Relaxed structures: amorphous SiO2/HfO2 with an oxide layer of 50% Ga and 50% P

Each slab has the added oxide between SiO2 below and HfO2 above. Learned potentials melted, quenched and relaxed it. DFT then relaxed only its middle, for up to 12 steps.

A slab (Ga4Hf24O112P4Si24), relaxed in r2SCAN:
168
Lattice="10.5 0 0 0 10.5 0 0 0 30" pbc="T T F"
O 3.967 4.629 5.377
O 3.258 1.998 5.612
O 1.226 3.705 5.668
O 4.621 7.228 5.71
Si 2.859 3.557 5.972
O 6.643 5.344 6.04
Si 5.016 5.669 6.124
O 9.648 1.973 6.441
O 9.304 4.615 6.42
O 6.356 9.007 6.374
O 3.869 9.921 6.429
O 8.404 7.239 6.478
Si 4.815 8.59 6.644
O 8.76 9.915 6.601
Si 10.417 3.417 6.651
Si 8.084 5.656 6.805
Si 3.644 0.997 6.859
Si 7.81 8.662 7.006
Si 8.967 0.831 7.389
O 5.014 1.647 7.448
O 2.965 3.715 7.583
O 4.716 5.544 7.702
O 7.546 1.38 7.947
O 2.458 1.23 8.001
O 0.539 3.223 8.169
O 4.599 8.04 8.173
O 8.011 5.58 8.433
O 2.336 6.853 8.357
Si 2.073 2.758 8.536
Si 6.07 1.26 8.595
Si 3.93 6.607 8.6
O 7.625 8.585 8.64
O 9.85 0.458 8.684
O 5.637 10.237 8.963
O 10.43 6.488 9.157
O 0.984 8.976 9.249
Si 1.267 7.388 9.448
Si 9.072 5.755 9.657
Si 6.606 9.249 9.737
O 5.893 2.273 9.83
Si 10.466 10.047 9.901
O 2.389 3.043 10.069
O 4.095 5.97 10.063
O 9.296 4.27 10.293
O 5.648 8.249 10.561
O 9.498 9.105 10.849
O 7.342 10.236 10.803
O 0.836 0.527 10.861
O 8.539 6.663 10.876
O 1.989 7.21 10.94
O 8.685 1.913 11.438
Si 5.824 2.748 11.373
Si 3.258 6.26 11.415
Si 8.572 3.538 11.533
Si 2.763 3.352 11.609
O 6.974 3.893 11.579
O 4.353 3.161 11.811
Si 8.756 7.972 11.8
Si 7.652 0.777 12.002
O 2.551 4.916 11.995
Si 5.619 7.983 12.156
O 3.042 0.028 12.338
Si 1.514 0.738 12.318
O 6.249 1.512 12.339
O 4.454 6.848 12.382
O 1.863 2.327 12.491
O 7.219 8.017 12.457
O 9.368 4.014 12.885
O 9.733 7.891 13.086
O 4.991 9.211 13.078
O 8.235 0.103 13.33
O 0.689 0.009 13.476
P 3.601 9.731 13.565
O 2.631 8.591 13.881
O 8.079 5.817 14.007
Ga 0.726 8.764 14.034
P 8.851 4.534 14.28
O 3.84 0.176 14.726
O 7.917 3.416 14.777
Ga 8.752 7.364 14.841
Si 7.878 10.214 14.871
O 7.524 8.683 15.014
O 10.061 4.79 15.171
O 6.696 0.688 15.429
O 0.098 7.774 15.408
O 9.275 0.027 15.767
Ga 4.931 0.569 16.189
Hf 7.047 2.653 16.441
O 2.233 6.347 16.534
O 8.606 6.611 16.559
O 5.071 2.341 16.757
Hf 0.162 6.05 16.786
O 4.643 7.187 16.925
P 9.081 0.166 17.344
P 3.524 6.25 17.337
O 8.427 1.558 17.45
O 4.802 9.837 17.455
O 7.524 4.097 17.562
O 3.995 4.82 17.569
O 8.071 9.556 17.693
O 0.645 4.505 17.845
Ga 8.293 7.741 17.946
O 10.306 0.112 18.202
O 9.997 7.141 18.572
Hf 4.864 8.421 18.735
O 3.174 7.002 18.756
O 2.955 2.051 18.917
Hf 4.693 3.269 18.943
O 6.68 7.521 18.892
O 6.428 2.029 18.978
O 9.998 2.564 19.42
Hf 8.1 3.405 19.369
Hf 1.385 3.471 19.381
O 6.065 4.515 19.848
O 3.27 4.366 19.99
O 4.776 10.04 20.149
O 8.533 5.166 20.181
Hf 10.166 0.758 20.412
O 1.381 10.25 20.385
O 8.328 10.417 20.373
O 0.972 5.083 20.515
Hf 10.046 6.551 20.526
Hf 3.037 0.808 20.552
Hf 6.558 0.807 20.581
Hf 2.815 6.175 20.636
Hf 6.697 6.247 20.567
O 4.774 7.17 20.841
O 4.743 2.131 20.969
O 1.384 2.199 21.063
O 7.962 2.35 21.092
O 1.306 7.502 21.052
O 8.295 7.493 21.084
O 3.019 1.024 22.674
O 6.516 1.026 22.673
O 10.014 1.024 22.67
O 3.018 6.274 22.673
O 6.512 6.275 22.675
O 10.017 6.273 22.67
O 10.018 3.549 22.865
O 3.02 3.551 22.866
O 6.513 3.552 22.867
O 3.019 8.801 22.866
O 6.515 8.803 22.864
O 10.017 8.801 22.865
Hf 1.269 2.435 23.153
Hf 4.766 2.434 23.157
Hf 8.265 2.436 23.154
Hf 1.267 7.687 23.152
Hf 4.767 7.684 23.155
Hf 8.266 7.686 23.154
Hf 3.019 5.021 24.256
Hf 6.516 5.02 24.258
Hf 10.018 5.021 24.253
Hf 3.019 10.27 24.257
Hf 6.517 10.272 24.257
Hf 10.018 10.274 24.254
O 1.263 1.067 24.627
O 4.771 1.065 24.633
O 8.269 1.065 24.629
O 1.264 6.315 24.623
O 4.767 6.314 24.631
O 8.268 6.312 24.624
O 1.27 3.873 24.68
O 4.765 3.871 24.688
O 8.266 3.871 24.68
O 1.269 9.125 24.678
O 4.768 9.122 24.684
O 8.266 9.123 24.68

A slab (Ga4Hf24O112P4Si24), relaxed in r2SCAN:
168
Lattice="10.5 0 0 0 10.5 0 0 0 30" pbc="T T F"
O 2.502 4.258 5.411
O 5.231 5.897 5.633
O 10.445 3.09 5.829
Si 3.899 4.96 6.06
O 7.493 2.953 6.255
O 7.966 6.501 6.29
Si 1.437 3.488 6.424
O 4.702 3.563 6.388
Si 9.06 3.06 6.769
Si 6.396 6.218 6.777
O 0.376 6.528 6.802
O 3.147 6.063 7.033
O 2.119 2.193 7.088
Si 6.14 3.351 7.137
Si 9.309 6.097 7.172
O 9.16 4.525 7.414
O 5.918 7.503 7.633
O 6.425 4.864 7.714
Si 1.668 5.991 7.723
O 9.197 1.808 7.803
O 1.319 4.409 7.784
O 5.834 2.175 8.207
O 5.696 10.062 8.371
O 3.481 0.656 8.453
Si 2.323 1.757 8.64
O 9.209 6.753 8.621
Si 6.169 8.598 8.792
Si 5.029 0.92 8.871
O 7.749 8.847 8.983
O 0.892 1.212 9.162
O 1.892 6.64 9.203
Si 9.854 1.72 9.285
Si 8.243 7.4 9.699
O 2.957 2.717 9.851
O 7.007 6.323 9.935
O 10.071 3.179 10.04
O 5.325 8.07 10.127
O 9.1 0.654 10.22
O 4.062 5.775 10.282
O 5.037 1.247 10.472
Si 2.486 6.161 10.587
Si 5.509 6.496 10.615
O 1.372 5.077 11.04
Si 3.895 2.21 11.13
O 8.864 7.663 11.172
Si 0.233 3.959 11.333
O 2.489 7.442 11.579
Si 9.378 0.639 11.827
O 4.585 3.436 11.945
O 5.765 5.819 12.096
O 0.459 0.514 12.151
O 3.02 1.329 12.178
O 9.439 4.487 12.189
O 1.056 2.997 12.321
O 8.689 1.961 12.372
Si 8.267 8.363 12.498
O 8.668 9.888 12.52
O 6.639 8.324 12.557
Si 1.538 1.545 12.807
Si 5.584 4.373 12.817
O 6.989 3.656 13.046
Si 8.595 3.412 13.104
Si 2.626 7.709 13.152
O 4.228 7.648 13.51
O 2.005 9.061 13.732
O 1.885 6.407 13.836
Si 5.654 8.264 13.826
O 8.781 7.651 13.886
O 4.889 4.682 14.286
O 5.347 9.816 14.296
O 1.471 1.507 14.422
O 9.358 3.122 14.498
O 7.901 5.424 14.733
P 7.97 6.855 14.999
O 6.527 7.549 15.021
Ga 1.037 9.511 15.191
O 9.984 10.443 15.209
Si 1.868 6.267 15.434
O 4.071 1.078 15.521
P 5.185 0.07 15.622
Hf 10.288 1.822 15.603
O 6.522 0.943 15.681
P 4.24 4.731 15.691
O 3.477 6.121 15.795
O 3.25 3.639 15.927
O 1.114 7.653 15.987
O 1.022 5.159 16.224
O 8.615 7.245 16.352
Ga 2.711 1.377 16.727
O 1.801 10.188 16.733
O 8.47 2.029 16.82
O 5.316 4.796 16.782
O 5.1 9.633 16.792
P 7.443 0.953 16.973
O 1.211 2.415 17.026
Ga 10.259 7.023 17.101
O 8.064 10.079 17.098
Hf 1.482 4.245 18.041
O 6.463 1.123 18.172
O 3.312 0.595 18.452
O 3.318 3.105 18.539
O 0.145 5.869 18.453
O 10.294 8.381 18.485
O 3.062 5.57 18.615
O 10.318 0.429 18.723
O 10.115 3.422 18.754
Hf 4.842 4.444 18.755
O 3.283 8.503 18.757
Hf 1.578 9.803 18.817
O 6.844 3.707 18.868
O 6.776 8.734 18.877
Hf 4.936 9.724 18.919
Hf 8.703 9.677 18.991
Ga 8.565 4.328 19.22
O 8.398 6.033 19.859
O 5.214 6.055 19.909
Hf 3.193 6.995 20.138
O 8.329 0.747 20.182
Hf 3.248 1.894 20.176
Hf 10.35 1.91 20.162
Hf 6.729 2.035 20.155
Hf 10.431 7 20.208
O 5.089 0.718 20.298
Hf 6.782 7.29 20.251
O 1.628 0.649 20.354
O 1.432 8.486 20.525
O 1.532 3.136 20.566
O 4.95 3.274 20.593
O 8.543 3.188 20.727
O 1.528 5.988 20.656
O 8.634 8.437 20.662
O 4.991 8.47 20.669
O 3.267 2.066 22.298
O 6.769 2.068 22.297
O 10.27 2.066 22.297
O 3.268 7.316 22.3
O 6.772 7.317 22.299
O 10.271 7.316 22.299
O 3.274 4.593 22.494
O 6.775 4.595 22.491
O 10.275 4.593 22.494
O 3.273 9.842 22.494
O 6.774 9.843 22.491
O 10.274 9.842 22.493
Hf 1.524 3.478 22.783
Hf 5.024 3.479 22.781
Hf 8.524 3.48 22.781
Hf 1.523 8.729 22.785
Hf 5.023 8.73 22.783
Hf 8.523 8.729 22.784
Hf 3.274 0.815 23.882
Hf 6.774 0.816 23.88
Hf 10.274 0.815 23.881
Hf 3.276 6.063 23.884
Hf 6.775 6.064 23.883
Hf 10.276 6.064 23.884
O 1.52 2.108 24.256
O 5.021 2.109 24.253
O 8.521 2.109 24.253
O 1.526 4.916 24.309
O 5.026 4.918 24.307
O 8.525 4.918 24.307
O 1.521 7.358 24.259
O 5.021 7.359 24.255
O 8.524 7.359 24.257
O 1.524 10.167 24.308
O 5.025 10.168 24.306
O 8.524 10.167 24.307

A slab (Ga4Hf24O112P4Si24), relaxed in r2SCAN:
168
Lattice="10.5 0 0 0 10.5 0 0 0 29" pbc="T T F"
O 4.016 4.548 5.078
O 9.2 5.596 5.15
O 1.372 5.433 5.197
O 5.059 8.904 5.158
O 6.581 5.103 5.284
O 3.246 7.139 5.257
O 7.426 7.683 5.323
O 5.934 2.507 5.441
O 7.062 10.428 5.396
O 8.515 2.015 5.545
O 2.529 9.743 5.536
O 0.161 3.307 5.718
Si 5.436 4.038 5.749
Si 2.9 5.617 5.665
Si 7.759 6.128 5.732
O 0.315 0.647 5.847
Si 3.629 8.592 5.829
Si 6.535 8.962 5.824
Si 0.003 4.905 5.871
Si 7.073 1.446 5.975
Si 9.963 1.967 6.247
Si 1.467 10.311 6.62
O 2.956 5.472 7.29
O 7.894 6.068 7.343
O 0.84 8.974 7.339
O 5.168 4.098 7.364
O 10.377 5.223 7.47
O 3.792 8.636 7.465
O 6.391 8.9 7.463
O 7.075 1.338 7.594
O 2.117 0.875 7.694
O 5.305 6.587 7.824
O 9.82 1.981 7.867
Si 4.356 5.309 8.089
O 4.625 1.343 8.173
Si 5.158 8.145 8.206
Si 9.157 5.873 8.322
Si 6.092 1.639 8.847
O 9.714 7.336 8.803
Si 0.106 8.686 8.772
Si 3.193 1.097 8.949
O 9.676 10.007 8.929
Si 9.74 1.098 9.181
O 6.465 3.099 9.531
O 8.68 4.823 9.46
O 3.859 5.176 9.585
O 5.292 8.137 9.795
O 6.173 0.464 10.021
O 3.153 2.337 10.028
O 3.072 10.311 9.962
O 8.458 1.369 10.111
O 0.463 1.636 10.072
O 1.108 8.659 10.059
Si 7.343 4.299 10.244
O 6.436 5.639 10.377
O 1.733 6.176 10.948
Si 5.675 6.973 10.884
Si 7.442 0.492 11.018
Si 3.222 5.606 11.021
Si 2.053 9.594 11
O 8.236 9.616 11.491
Si 3.142 2.721 11.629
O 4.317 6.64 11.634
O 9.181 7.273 11.621
Si 0.557 1.558 11.691
O 7.887 3.79 11.686
O 6.716 7.79 11.803
O 1.106 0.055 11.902
O 3.453 4.277 11.898
Ga 0.384 6.599 12.127
O 1.623 2.616 12.188
P 8.13 8.214 12.171
O 2.894 8.82 12.198
O 7.17 1.34 12.358
O 9.698 1.877 12.455
O 4.073 1.862 12.61
Si 8.243 2.536 12.637
O 0.754 8.114 13.19
O 0.552 5.245 13.285
P 2.229 8.322 13.555
O 8.154 8.35 13.702
O 6.451 6.427 14.027
O 2.826 6.985 13.995
O 8.233 2.947 14.198
Ga 4.129 2.453 14.332
O 5.791 3.143 14.521
Hf 1.76 5.366 14.748
O 8.906 6.182 14.698
P 7.616 7.021 14.681
O 2.416 9.349 14.658
O 3.065 3.858 14.986
P 7.088 3.081 15.283
O 3.336 1.391 15.622
O 0.521 3.713 15.564
O 7.479 4.357 15.998
O 7.449 7.686 16.032
O 7.193 1.887 16.215
Ga 2.029 2.732 16.184
Hf 9.498 4.877 16.15
O 0.736 6.228 16.264
Hf 2.45 10.241 16.531
O 1.026 1.099 16.788
O 9.052 6.061 17.72
O 1.577 8.678 17.659
O 9.241 3.525 17.872
Ga 0.313 7.241 17.853
O 1.885 3.312 17.953
O 5.769 3.662 18
O 5.757 8.402 17.953
O 9.331 8.542 18.039
Hf 7.518 7.544 18.095
O 3.452 10.393 18.239
Hf 7.171 2.289 18.275
Hf 0.186 2.074 18.451
O 8.895 1.026 18.616
O 6.074 0.904 18.978
O 3.745 5.762 19.02
O 0.566 5.874 19.187
O 7.204 5.972 19.39
Hf 5.436 9.631 19.389
Hf 2.241 4.601 19.503
Hf 5.388 4.763 19.515
Hf 9.094 4.833 19.486
Hf 2.11 9.491 19.54
O 0.703 0.502 19.56
Hf 9.342 9.827 19.583
O 7.451 8.864 19.887
O 0.279 3.391 20.025
O 7.562 3.404 19.992
O 3.87 3.449 20.109
O 0.389 8.523 20.09
O 3.823 8.623 20.12
O 2.139 4.579 21.671
O 5.641 4.58 21.67
O 9.139 4.579 21.669
O 2.138 9.831 21.683
O 5.641 9.83 21.68
O 9.137 9.831 21.685
O 2.139 2.05 21.87
O 5.637 2.051 21.871
O 9.137 2.052 21.871
O 2.139 7.305 21.875
O 5.638 7.304 21.874
O 9.139 7.304 21.875
Hf 0.389 3.165 22.152
Hf 3.888 3.164 22.154
Hf 7.387 3.166 22.152
Hf 0.389 8.419 22.167
Hf 3.889 8.417 22.165
Hf 7.388 8.418 22.166
Hf 2.138 0.582 23.265
Hf 5.638 0.579 23.264
Hf 9.137 0.583 23.266
Hf 2.138 5.827 23.257
Hf 5.638 5.827 23.257
Hf 9.138 5.825 23.257
O 0.388 4.531 23.627
O 3.889 4.53 23.627
O 7.391 4.532 23.627
O 0.389 9.785 23.642
O 3.893 9.783 23.639
O 7.386 9.784 23.641
O 0.388 1.727 23.682
O 3.887 1.725 23.685
O 7.386 1.727 23.683
O 0.388 6.971 23.686
O 3.887 6.971 23.687
O 7.386 6.972 23.686

A slab (Ga4Hf24O112P4Si24), relaxed in r2SCAN:
168
Lattice="10.5 0 0 0 10.5 0 0 0 30" pbc="T T F"
O 6.726 3.791 5.402
O 4.233 2.712 5.472
O 1.91 1.123 5.862
O 9.252 4.657 5.898
Si 5.255 3.833 6.087
O 4.84 5.424 6.066
O 0.233 6.815 6.215
O 0.331 9.541 6.237
Si 3.357 1.663 6.388
Si 7.985 3.82 6.43
O 4.16 0.255 6.616
O 8.288 2.269 6.749
O 8.543 8.26 6.691
Si 10.364 5.351 6.854
Si 10.164 8.204 6.85
Si 1.011 0.326 6.963
O 1.026 4.237 6.997
O 6.202 9.382 7.09
O 4.175 7.852 7.222
Si 4.406 6.244 7.432
Si 4.647 9.438 7.469
O 10.489 1.35 7.668
O 2.946 2.609 7.669
O 5.408 3.419 7.684
Si 7.622 9.087 7.744
O 7.623 4.59 7.82
O 3.037 5.492 7.822
Si 8.918 1.454 7.987
Si 2.288 4.052 7.998
O 8.337 10.475 8.081
O 1.908 10.267 8.187
O 9.9 5.67 8.386
O 10.433 8.205 8.464
O 5.475 5.844 8.64
Si 6.268 4.406 8.673
O 4.267 9.809 9.01
O 7.386 8.302 9.129
O 8.599 2.178 9.384
Si 10.288 6.881 9.392
O 1.922 3.993 9.593
Si 2.726 9.966 9.558
O 6.76 3.912 10.134
O 0.974 6.339 10.278
O 2.431 8.611 10.358
O 2.374 0.729 10.54
O 9.296 7.512 10.624
Si 7.88 2.833 10.664
Si 7.688 8.11 10.677
Si 1.804 5.03 10.843
O 7.424 9.62 11.186
O 3.169 5.717 11.346
O 7.006 1.723 11.417
O 6.779 7.062 11.468
O 9.057 3.333 11.657
Ga 2.8 7.466 11.746
O 0.251 10.062 11.718
Si 1.517 0.538 11.919
O 0.898 4.41 12.041
Si 6.847 0.314 12.096
Ga 0.04 8.327 12.09
O 5.307 0.117 12.494
O 0.821 1.901 12.477
Si 10.412 3.245 12.576
O 4.28 8.221 12.75
O 1.373 7.503 12.865
Ga 5.907 7.249 13.016
O 8.915 8.283 12.992
O 2.647 10.423 12.96
Si 4.118 9.837 13.287
O 7.945 0.207 13.372
O 6.039 3.425 13.928
P 8.215 9.266 13.901
O 6.765 8.702 14.021
O 9.907 3.436 14.134
O 5.788 5.956 14.253
P 6.251 4.573 14.81
O 4.35 9.856 14.862
O 9.066 9.414 15.149
O 7.81 4.762 15.181
Si 8.974 3.631 15.449
O 8.125 2.228 15.77
Ga 5.689 9.157 15.836
O 6.912 7.72 16.147
O 5.571 4.457 16.233
O 1.611 8.247 16.196
O 6.732 0.214 16.263
O 1.202 0.638 16.404
Hf 0.136 9.512 16.455
O 2.982 2.706 16.632
O 2.989 5.936 16.625
O 9.803 4.005 16.792
P 7.709 1.205 16.864
Si 2.866 7.523 16.93
O 4.449 8.113 16.902
O 9.054 0.548 17.32
Si 2.167 1.536 17.358
Hf 3.952 4.331 17.37
O 9.072 7.499 17.388
P 7.551 7.617 17.491
O 7.105 1.919 18.089
O 6.862 6.465 18.316
O 7.103 8.87 18.285
O 1.099 2.357 18.417
O 0.158 9.369 18.468
O 2.747 0.597 18.565
O 1.058 5.912 18.622
O 2.727 7.895 18.551
Hf 0.013 4.167 18.66
Hf 4.869 7.589 18.991
O 3.841 3.221 19.101
O 4.11 5.691 19.051
Hf 10.203 0.809 19.191
Hf 10.244 7.454 19.209
O 9.254 5.504 19.496
O 4.959 9.509 19.529
O 9.343 2.721 19.59
O 8.576 0.348 20.111
Hf 7.423 2.297 20.13
Hf 2.604 2.26 20.217
Hf 2.44 6.126 20.197
Hf 7.543 5.993 20.291
O 8.641 7.874 20.265
Hf 7.052 9.489 20.256
Hf 3.063 9.673 20.26
O 1.399 4.153 20.532
O 6.692 4.159 20.563
O 1.028 0.673 20.654
O 6.222 7.545 20.677
O 1.016 7.598 20.715
O 3.668 7.674 20.735
O 6.276 0.804 20.766
O 3.667 0.814 21.024
O 2.263 9.434 22.349
O 7.513 9.439 22.347
O 2.268 2.443 22.351
O 7.517 2.446 22.351
O 2.265 5.933 22.353
O 7.516 5.936 22.353
O 10.238 2.437 22.545
O 10.238 5.936 22.549
O 4.985 9.432 22.545
O 10.236 9.437 22.539
O 4.99 2.436 22.551
O 4.987 5.934 22.552
Hf 0.851 0.687 22.831
Hf 6.099 0.684 22.833
Hf 0.854 4.186 22.835
Hf 6.104 4.186 22.839
Hf 0.85 7.686 22.832
Hf 6.099 7.683 22.835
Hf 3.515 2.433 23.938
Hf 8.765 2.435 23.935
Hf 3.514 5.931 23.94
Hf 8.765 5.936 23.938
Hf 3.513 9.43 23.936
Hf 8.764 9.436 23.931
O 2.217 0.687 24.305
O 7.468 0.689 24.304
O 2.22 4.186 24.313
O 7.471 4.189 24.314
O 2.217 7.683 24.308
O 7.469 7.69 24.306
O 4.658 0.678 24.358
O 9.91 0.684 24.356
O 4.663 4.181 24.365
O 9.913 4.184 24.358
O 4.658 7.683 24.363
O 9.91 7.689 24.357

A slab (Ga4Hf24O112P4Si24), relaxed in r2SCAN:
168
Lattice="10.5 0 0 0 10.5 0 0 0 30" pbc="T T F"
O 2.177 1.953 5.224
O 4.917 3.121 5.486
O 10.025 1.533 5.642
O 7.594 2.522 5.738
O 1.139 9.95 5.744
O 7.888 10.375 5.871
Si 1.027 1.058 6.002
Si 3.613 2.255 5.997
O 4.228 0.771 6.171
Si 8.544 1.323 6.287
Si 6.32 3.353 6.323
O 6.665 4.953 6.33
O 7.317 7.693 6.268
O 0.892 7.412 6.483
O 9.104 5.886 6.604
O 3.289 8.769 6.622
O 0.946 4.78 6.825
Si 1.653 8.799 6.791
Si 7.544 6.204 6.911
Si 7.343 9.203 6.871
Si 0.102 6.146 7.133
Si 4.272 9.977 7.141
O 3.107 3.1 7.297
O 5.803 9.532 7.263
O 1.308 1.248 7.608
O 6.145 2.661 7.801
Si 2.081 4.221 7.832
O 8.712 1.345 7.931
O 3.034 5.487 8.188
O 8.376 9.32 8.151
O 1.35 9.315 8.333
O 3.615 0.023 8.526
O 7.179 6.339 8.49
O 4.812 7.555 8.457
Si 2.012 0.276 8.719
O 10.498 6.438 8.712
Si 8.544 0.18 9.055
O 1.276 3.591 9.09
Si 3.745 6.548 9.164
Si 6.313 2.16 9.35
Si 6.05 7.025 9.443
O 7.052 0.675 9.619
O 2.478 7.373 9.755
O 7.306 3.248 9.992
Si 1.002 6.761 10.005
O 9.575 0.019 10.243
O 1.731 0.779 10.183
O 4.938 2.121 10.23
O 4.943 5.975 10.165
O 6.706 8.119 10.389
Si 0.692 3.973 10.542
O 9.592 4.134 10.64
O 1.306 5.42 10.843
Si 8.308 3.374 11.234
O 0.368 7.701 11.198
O 1.161 2.923 11.639
Ga 6.524 9.4 11.625
Si 1.638 1.387 11.67
Si 4.684 1.471 11.73
O 5.124 10.451 11.705
Si 9.388 0.456 11.818
O 8.734 1.932 11.842
O 3.136 1.444 12.248
O 0.412 0.576 12.398
O 7.537 4.129 12.433
O 8.23 9.941 12.411
O 8.813 6.987 12.455
P 10.255 7.425 12.593
O 5.54 2.369 12.791
O 6.242 8.517 13.27
O 10.283 8.69 13.42
Si 6.479 3.477 13.473
O 0.549 6.329 13.464
O 5.554 4.749 13.937
Hf 8.241 8.382 14.05
O 4.334 6.844 14.329
Si 5.445 8.047 14.619
O 7.275 2.908 14.75
O 10.04 4.557 14.924
O 3.321 4.647 15.045
P 4.614 5.435 14.957
P 10.454 6.022 14.966
O 9.272 6.953 15.17
O 6.786 7.287 15.205
O 4.873 9.194 15.541
O 8.077 9.65 15.508
O 10.258 1.868 15.717
O 2.272 1.99 15.745
Hf 8.764 3.263 15.95
O 1.005 6.322 16.01
O 1.145 10.27 16.191
P 1.04 1.289 16.307
O 5.258 5.607 16.317
Ga 2.969 3.528 16.488
O 8.165 4.956 16.908
Ga 6.96 6.403 16.877
Si 7.912 9.519 17.097
Ga 5.021 9.652 17.298
O 1.501 4.131 17.447
O 4.322 3.502 17.644
O 7.547 8.017 17.711
O 9.241 10.233 17.707
O 6.719 10.427 17.733
O 8.385 2.561 17.812
O 0.981 1.444 17.898
O 4.014 0.471 17.992
O 2.174 8.025 17.965
Hf 1.123 6.209 18.12
Hf 0.872 9.585 18.135
O 10.241 7.847 18.336
O 4.906 8.088 18.324
O 6.511 5.702 18.643
Hf 8.139 4.273 18.919
O 10.153 4.894 18.934
O 2.963 5.77 18.959
Hf 1.006 3.178 19.117
Hf 4.783 4.692 19.07
Hf 8.622 0.739 19.424
O 6.408 3.298 19.642
O 2.819 2.551 19.811
Hf 3.189 7.861 19.772
Hf 6.339 8.014 19.836
O 2.224 9.769 19.752
Hf 3.728 0.542 19.864
O 9.747 2.48 19.869
O 10.24 10.14 19.907
O 7.837 9.427 20.136
Hf 9.614 8.185 20.205
O 4.812 6.626 20.409
O 8.129 6.78 20.377
O 1.084 6.985 20.352
O 4.752 9.365 20.415
O 1.123 4.21 21.118
O 4.586 4.201 21.191
O 8.187 4.21 21.215
O 8.037 1.593 21.454
O 4.636 1.663 21.488
O 1.123 1.821 21.647
Hf 6.393 3.175 21.691
Hf 2.844 3.173 21.802
Hf 9.907 3.158 21.834
O 2.875 7.603 22.124
O 6.377 7.602 22.119
O 9.889 7.598 22.123
Hf 1.147 6.065 22.323
Hf 4.647 6.068 22.321
Hf 8.152 6.066 22.321
O 2.896 5.079 22.82
O 6.397 5.082 22.818
O 9.896 5.075 22.828
O 2.88 10.173 22.801
O 6.385 10.174 22.789
O 9.88 10.169 22.804
Hf 1.126 0.771 23.348
Hf 4.627 0.774 23.338
Hf 8.128 0.773 23.349
O 2.886 2.109 23.503
O 6.384 2.109 23.505
O 9.887 2.105 23.521
Hf 2.883 8.505 23.93
Hf 6.383 8.51 23.924
Hf 9.886 8.502 23.931
O 1.137 7.251 24.068
O 4.636 7.255 24.062
O 8.137 7.256 24.059
O 1.132 9.691 24.649
O 4.639 9.696 24.641
O 8.126 9.694 24.65
